Relaxed surfaces of Co3Be5 (Im-3m)

Miller indices refer to the conventional cell with roughly a = 5.1 Å. A slab's termination, or an adsorbate's site, needn't be the most stable one. Unless it was free, the lattice is the bulk crystal's, which may come from another functional.

A (110) slab (15 Be and 9 Co atoms), relaxed in r2SCAN with the first 8 atoms held:
24
Lattice="4.4199 0 0 -1.4733 4.1671 0 0 0 23.0421" pbc="T T F"
Be 0.737 1.042 10.619
Co 2.947 1.042 10.619
Co 0 3.125 10.619
Be 2.21 3.125 10.619
Be 0 0 12.423
Be 2.21 0 12.423
Be -0.737 2.084 12.423
Co 1.473 2.084 12.423
Be 0.655 0.926 6.939
Be 2.292 3.241 6.939
Co 2.825 1.128 7.108
Co 0.122 3.039 7.108
Be 1.473 2.084 8.724
Co 0 0 8.795
Be 2.21 0 8.854
Be -0.737 2.084 8.854
Be 0.74 1.046 14.233
Co 2.953 1.037 14.218
Co -0.006 3.13 14.218
Be 2.207 3.121 14.233
Co 0 0 16.026
Be 2.21 0 15.976
Be -0.737 2.084 15.976
Be 1.473 2.084 15.98

A (100) slab (25 Be and 15 Co atoms), relaxed in r2SCAN with the first 16 atoms held:
40
Lattice="5.1037 0 0 0 5.1037 0 0 0 25.5033" pbc="T T F"
Be 1.276 1.276 10.838
Be 3.828 1.276 10.838
Be 1.276 3.828 10.838
Be 3.828 3.828 10.838
Be 0 0 12.114
Co 2.552 0 12.114
Co 0 2.552 12.114
Co 2.552 2.552 12.114
Be 1.276 1.276 13.39
Be 3.828 1.276 13.39
Be 1.276 3.828 13.39
Be 3.828 3.828 13.39
Co 0 0 14.666
Co 2.552 0 14.666
Co 0 2.552 14.666
Be 2.552 2.552 14.666
Be 0 0 7.006
Co 2.552 0 7.036
Co 0 2.552 7.036
Co 2.552 2.552 7.12
Be 1.254 1.254 8.288
Be 3.849 1.254 8.288
Be 1.254 3.849 8.288
Be 3.849 3.849 8.288
Be 2.552 2.552 9.509
Co 0 0 9.598
Co 2.552 0 9.566
Co 0 2.552 9.566
Be 1.257 1.257 15.924
Be 3.847 1.257 15.924
Be 1.257 3.847 15.924
Be 3.847 3.847 15.924
Co 2.552 2.552 17.116
Be 0 0 17.211
Co 2.552 0 17.264
Co 0 2.552 17.264
Be 1.337 1.337 18.341
Be 3.767 1.337 18.341
Be 1.337 3.767 18.341
Be 3.767 3.767 18.341

A (310) slab (35 Be and 21 Co atoms), relaxed in r2SCAN with the first 24 atoms held:
56
Lattice="5.1037 0 0 -2.5518 8.0696 0 0 0 24.5105" pbc="T T F"
Be 0 3.228 10.238
Co 2.552 3.228 10.238
Be -1.276 7.263 10.238
Be 1.276 7.263 10.238
Be 1.276 1.614 11.045
Be 3.828 1.614 11.045
Co 0 5.649 11.045
Co 2.552 5.649 11.045
Co 0 0 11.852
Be 2.552 0 11.852
Be -1.276 4.035 11.852
Be 1.276 4.035 11.852
Co 0 2.421 12.659
Co 2.552 2.421 12.659
Be -1.276 6.456 12.659
Be 1.276 6.456 12.659
Be 1.276 0.807 13.466
Be 3.828 0.807 13.466
Co 0 4.842 13.466
Be 2.552 4.842 13.466
Be 1.276 3.228 14.273
Be 3.828 3.228 14.273
Co 0 7.263 14.273
Co 2.552 7.263 14.273
Co 0 1.806 7.056
Be 2.552 1.903 7.052
Be -1.233 5.516 7.156
Be 1.233 5.516 7.156
Be 1.321 0.128 7.783
Be 3.782 0.128 7.783
Co 2.552 3.982 7.805
Co 0 3.928 7.875
Co 0 6.509 8.553
Be 2.552 6.504 8.613
Be 1.305 2.366 8.7
Be 3.799 2.366 8.7
Co 0 0.767 9.403
Be -1.273 4.854 9.406
Be 1.273 4.854 9.406
Co 2.552 0.772 9.481
Co 2.552 1.638 15.074
Be -1.256 5.688 15.144
Be 1.256 5.688 15.144
Be 0 1.644 15.156
Be 1.315 0.006 15.813
Be 3.788 0.006 15.813
Co 2.552 4.057 15.835
Co 0 3.976 15.945
Be 1.376 2.453 16.746
Be 3.728 2.453 16.746
Be 0 6.557 16.774
Co 2.552 6.576 16.774
Co 0 0.822 17.296
Be -1.336 4.889 17.318
Be 1.336 4.889 17.318
Co 2.552 0.654 17.421

A (411) slab (45 Be and 27 Co atoms), relaxed in r2SCAN with the first 32 atoms held:
72
Lattice="7.2177 0 0 -3.6088 7.6555 0 0 0 24.245" pbc="T T F"
Co 0 1.701 10.017
Be 3.609 1.701 10.017
Be -1.804 5.529 10.017
Be 1.804 5.529 10.017
Co 1.804 3.402 10.619
Co 5.413 3.402 10.619
Be 0 7.23 10.619
Be 3.609 7.23 10.619
Be 1.804 1.276 11.22
Be 5.413 1.276 11.22
Be 0 5.104 11.22
Co 3.609 5.104 11.22
Be 0 2.977 11.822
Be 3.609 2.977 11.822
Co -1.804 6.805 11.822
Co 1.804 6.805 11.822
Be 0 0.851 12.423
Co 3.609 0.851 12.423
Be -1.804 4.678 12.423
Be 1.804 4.678 12.423
Co 1.804 2.552 13.025
Co 5.413 2.552 13.025
Be 0 6.38 13.025
Be 3.609 6.38 13.025
Be 1.804 0.425 13.626
Be 5.413 0.425 13.626
Co 0 4.253 13.626
Be 3.609 4.253 13.626
Be 0 2.127 14.228
Be 3.609 2.127 14.228
Co -1.804 5.954 14.228
Co 1.804 5.954 14.228
Co 1.748 1.129 7.121
Co 5.47 1.129 7.121
Be 3.609 4.561 7.141
Be 0 4.766 7.167
Be 0 2.552 7.583
Be -1.74 6.385 7.636
Be 1.74 6.385 7.636
Co 3.609 2.436 7.757
Be 3.609 0.282 8.129
Co -1.804 4.246 8.146
Co 1.804 4.246 8.146
Be 0 0.449 8.198
Be 3.609 5.932 8.841
Be 1.769 2.168 8.891
Be 5.449 2.168 8.891
Co 0 5.926 8.886
Be 0 3.805 9.404
Be 3.609 3.825 9.427
Co -1.817 7.651 9.377
Co 1.817 7.651 9.377
Co 0 0.037 14.757
Be -1.762 3.819 14.826
Be 1.762 3.819 14.826
Be 0 7.654 14.895
Be 0 5.505 15.284
Co 1.812 1.682 15.487
Co 5.406 1.682 15.487
Be 3.609 5.639 15.553
Co 3.609 3.443 15.944
Be -1.949 7.243 16.041
Be 1.949 7.243 16.041
Be 0 3.45 16.09
Be 0 1.292 16.478
Be 3.609 1.371 16.628
Co -1.638 5.09 16.631
Co 1.638 5.09 16.631
Co 0 6.755 16.939
Be 1.911 3.038 17.095
Be 5.306 3.038 17.095
Be 3.609 4.74 17.527
